Relaxed surfaces of CuAu2Ag13Pt8 (Cm)

Miller indices refer to the conventional cell with roughly a = 11.2 Å, b = 9.4 Å, c = 7.5 Å, beta = 100.7°. A slab's termination, or an adsorbate's site, needn't be the most stable one. Unless it was free, the lattice is the bulk crystal's, which may come from another functional.

A (001) slab (26 Ag, 4 Au, 2 Cu and 16 Pt atoms), relaxed in r2SCAN with the first 16 atoms held:
48
Lattice="7.3245 0 0 -1.2737 7.2129 0 0 0 27.6014" pbc="T T F"
Pt 2.552 0.875 12.15
Pt 0.423 2.656 12.151
Pt 5.633 4.548 12.15
Pt 3.509 6.335 12.151
Cu 0 0 12.992
Au 5.206 1.777 12.971
Ag 3.026 3.606 12.973
Au 0.845 5.436 12.972
Ag 1.504 1.791 14.61
Ag -0.636 3.605 14.621
Ag 4.549 5.42 14.61
Ag 2.391 7.212 14.621
Pt 6.265 0.889 15.419
Pt -0.216 6.325 15.419
Pt 4.102 2.704 15.462
Pt 1.945 4.512 15.459
Ag 2.59 0.901 7.273
Ag 0.439 2.705 7.274
Ag 5.614 4.506 7.273
Ag 3.464 6.31 7.274
Pt 5.177 1.802 7.993
Pt 3.027 3.606 8
Pt 0.875 5.41 7.994
Pt -1.272 7.212 7.994
Ag 1.52 1.808 9.706
Ag -0.635 3.605 9.707
Ag 4.535 5.401 9.706
Ag 2.39 7.211 9.707
Ag 6.266 0.888 10.49
Ag 4.106 2.7 10.493
Ag 1.946 4.512 10.494
Ag -0.214 6.324 10.493
Ag 2.59 0.905 17.146
Ag 0.437 2.704 17.148
Ag 5.61 4.505 17.146
Ag 3.464 6.312 17.148
Ag 0.861 5.422 17.841
Ag -1.266 7.207 17.832
Ag 5.168 1.809 17.872
Ag 3.036 3.598 17.876
Pt 1.5 1.75 19.686
Pt -0.622 3.656 19.689
Pt 4.588 5.431 19.686
Pt 2.342 7.19 19.689
Cu -0.201 6.313 20.064
Au 6.273 0.882 20.221
Au 1.93 4.525 20.223
Ag 4.101 2.704 20.327

A (010) slab (39 Ag, 6 Au, 3 Cu and 24 Pt atoms), relaxed in r2SCAN with the first 24 atoms held:
72
Lattice="7.5412 0 0 2.0869 11.0273 0 0 0 26.2158" pbc="T T F"
Ag 4.314 0.622 11.907
Au 7 1.573 11.907
Pt 2.121 2.476 11.907
Ag 4.828 3.389 11.907
Cu 7.534 4.285 11.907
Pt 2.634 5.191 11.907
Ag 5.352 6.098 11.907
Au 8.029 7.006 11.907
Pt 3.198 7.955 11.907
Ag 5.878 8.875 11.907
Ag 8.559 9.803 11.907
Pt 3.725 10.72 11.907
Pt 6.451 3.083 14.214
Ag 1.583 3.986 14.246
Pt 6.966 5.81 14.218
Pt 5.923 0.297 14.304
Ag 1.072 1.228 14.261
Ag 3.762 2.146 14.259
Ag 4.283 4.902 14.266
Ag 2.116 6.741 14.262
Ag 4.805 7.66 14.264
Pt 7.494 8.597 14.308
Ag 2.626 9.5 14.276
Ag 5.326 10.416 14.256
Ag 4.308 0.597 7.137
Ag 4.809 3.361 7.148
Ag 5.337 6.148 7.142
Ag 5.87 8.894 7.136
Au 7.049 1.468 7.23
Pt 2.15 2.433 7.235
Ag 7.561 4.28 7.203
Pt 2.685 5.216 7.235
Au 8.11 7.083 7.229
Pt 3.162 8.006 7.238
Pt 3.689 10.697 7.239
Cu 8.701 9.781 7.453
Pt 5.914 0.309 9.508
Ag 3.766 2.147 9.54
Ag 4.294 4.897 9.527
Ag 4.819 7.653 9.531
Pt 7.482 8.586 9.505
Ag 5.348 10.414 9.53
Ag 1.094 1.223 9.575
Pt 6.44 3.078 9.578
Ag 1.589 3.984 9.577
Pt 6.96 5.812 9.574
Ag 2.138 6.735 9.573
Ag 2.671 9.492 9.601
Ag 4.276 0.593 16.607
Au 6.972 1.499 16.583
Ag 4.807 3.37 16.609
Ag 7.512 4.292 16.577
Ag 5.328 6.142 16.61
Au 8.029 7.086 16.584
Pt 3.159 7.991 16.65
Ag 5.837 8.908 16.609
Cu 8.558 9.803 16.587
Pt 2.155 2.442 16.653
Pt 2.686 5.21 16.656
Pt 3.674 10.709 16.651
Pt 5.916 0.272 18.832
Pt 7.493 8.614 18.83
Pt 6.432 3.066 18.893
Pt 6.953 5.827 18.892
Ag 1.024 1.238 18.99
Ag 3.795 2.133 19.022
Ag 1.547 3.992 18.983
Ag 4.316 4.895 19.029
Ag 2.07 6.748 18.988
Ag 4.834 7.657 19.017
Ag 2.585 9.506 18.962
Ag 5.344 10.413 19.026

A (20-1) slab (39 Ag, 6 Au, 3 Cu and 24 Pt atoms), relaxed in r2SCAN with the first 24 atoms held:
72
Lattice="9.4148 0 0 -4.7074 8.5218 0 0 0 27.4504" pbc="T T F"
Ag 0 1.512 12.112
Ag 4.707 1.488 12.129
Au 4.707 4.32 12.149
Au 0 4.361 12.079
Pt 0 7.172 12.084
Pt 4.707 7.198 12.126
Ag 2.349 0.094 12.931
Ag 7.066 0.094 12.931
Pt 2.401 2.924 12.946
Pt 7.014 2.924 12.946
Ag -2.354 5.774 12.931
Ag 2.354 5.774 12.931
Ag 4.707 0.135 14.534
Ag 0 0.115 14.566
Ag 0 2.955 14.554
Cu 4.707 2.972 14.563
Pt 0 5.814 14.557
Pt 4.707 5.765 14.56
Pt 2.397 1.553 15.359
Pt 7.018 1.553 15.359
Ag -2.369 4.378 15.364
Ag 2.369 4.378 15.364
Ag -2.356 7.23 15.371
Ag 2.356 7.23 15.371
Ag 0 4.23 7.224
Ag 4.707 4.237 7.22
Pt 0 1.325 7.439
Au 4.707 7.041 7.367
Pt 4.707 1.32 7.462
Au 0 6.998 7.505
Ag 2.357 2.8 7.798
Ag 7.057 2.8 7.798
Ag -2.357 8.45 7.833
Ag 2.357 8.45 7.833
Pt -2.328 5.586 8.056
Pt 2.328 5.586 8.056
Ag 0 2.939 9.648
Ag 4.707 2.911 9.684
Ag 4.707 5.697 9.739
Pt 4.707 0.038 9.772
Pt 0 0.057 9.758
Cu 0 5.707 9.783
Ag 2.351 1.489 10.405
Ag 7.064 1.489 10.405
Ag -2.336 7.156 10.441
Ag 2.336 7.156 10.441
Pt -2.31 4.307 10.462
Pt 2.31 4.307 10.462
Au 0 1.556 17.014
Au 4.707 1.577 16.97
Pt 0 4.447 17.022
Pt 4.707 4.402 16.973
Ag 0 7.247 17.061
Ag 4.707 7.206 17.063
Pt 2.331 0.181 17.751
Pt 7.084 0.181 17.751
Ag 2.354 3.011 17.805
Ag 7.06 3.011 17.805
Ag -2.351 5.815 17.812
Ag 2.351 5.815 17.812
Cu 0 0.229 19.362
Pt 0 3.086 19.424
Pt 4.707 3.114 19.42
Ag 4.707 0.26 19.569
Ag 0 5.924 19.685
Ag 4.707 5.899 19.669
Pt -2.442 7.407 20.028
Pt 2.442 7.407 20.028
Ag 2.279 1.634 20.214
Ag 7.136 1.634 20.214
Ag -2.348 4.472 20.277
Ag 2.348 4.472 20.277

A (021) slab (39 Ag, 6 Au, 3 Cu and 24 Pt atoms), relaxed in r2SCAN with the first 24 atoms held:
72
Lattice="9.7356 0 0 4.8832 10.1198 0 0 0 25.2248" pbc="T T F"
Ag 2.737 1.312 11.174
Au 11.241 3.879 11.173
Cu 10.061 6.379 11.184
Au 8.851 8.865 11.174
Ag 7.618 2.099 11.395
Ag 6.401 4.626 11.401
Ag 5.189 7.158 11.399
Ag 13.715 9.689 11.393
Pt 5.239 0.949 12.507
Pt 4.024 3.488 12.509
Pt 12.506 6.018 12.486
Pt 11.311 8.51 12.486
Pt 8.904 4.291 12.68
Pt 7.701 6.792 12.684
Pt 10.086 1.712 12.756
Pt 6.432 9.329 12.76
Ag 7.728 0.563 13.827
Ag 6.506 3.111 13.828
Ag 5.284 5.656 13.826
Ag 4.06 8.19 13.821
Ag 11.375 3.9 14.044
Ag 10.161 6.429 14.026
Ag 8.949 8.96 14.045
Ag 2.837 1.362 14.051
Ag 12.309 7.454 7.282
Au 3.836 4.9 7.389
Au 11.108 10.038 7.392
Ag 1.352 0.646 7.466
Ag 9.883 3.182 7.467
Ag 8.677 5.716 7.459
Ag 7.466 8.243 7.468
Cu 5.037 2.415 7.591
Pt 7.506 2.08 8.459
Pt 6.324 4.554 8.458
Pt 5.112 7.112 8.473
Pt 13.631 9.645 8.476
Pt 3.846 0.314 8.67
Pt 2.651 2.8 8.668
Pt 11.132 5.35 8.753
Pt 9.932 7.855 8.756
Ag 9.974 1.677 9.857
Ag 8.76 4.221 9.854
Ag 7.567 6.714 9.857
Ag 6.338 9.254 9.858
Ag 5.138 2.463 10.132
Ag 3.93 4.994 10.119
Ag 12.433 7.514 10.079
Ag 11.24 10.056 10.12
Cu 0.486 0.237 15.121
Au 8.999 2.713 15.134
Ag 7.772 5.287 15.13
Au 6.533 7.857 15.135
Ag 5.346 1.009 15.358
Ag 4.138 3.541 15.364
Ag 12.653 6.068 15.354
Ag 11.434 8.595 15.355
Pt 1.725 2.373 16.482
Pt 10.271 4.924 16.523
Pt 9.057 7.462 16.525
Pt 7.82 9.983 16.49
Pt 7.833 0.626 16.662
Pt 6.577 3.15 16.728
Pt 5.362 5.696 16.72
Pt 4.175 8.252 16.661
Ag 4.204 2.019 17.735
Ag 3.012 4.548 17.74
Ag 11.557 7.097 17.734
Ag 10.341 9.634 17.733
Ag 0.564 0.273 17.85
Ag 9.081 2.804 17.935
Ag 7.868 5.332 17.917
Ag 6.657 7.86 17.937
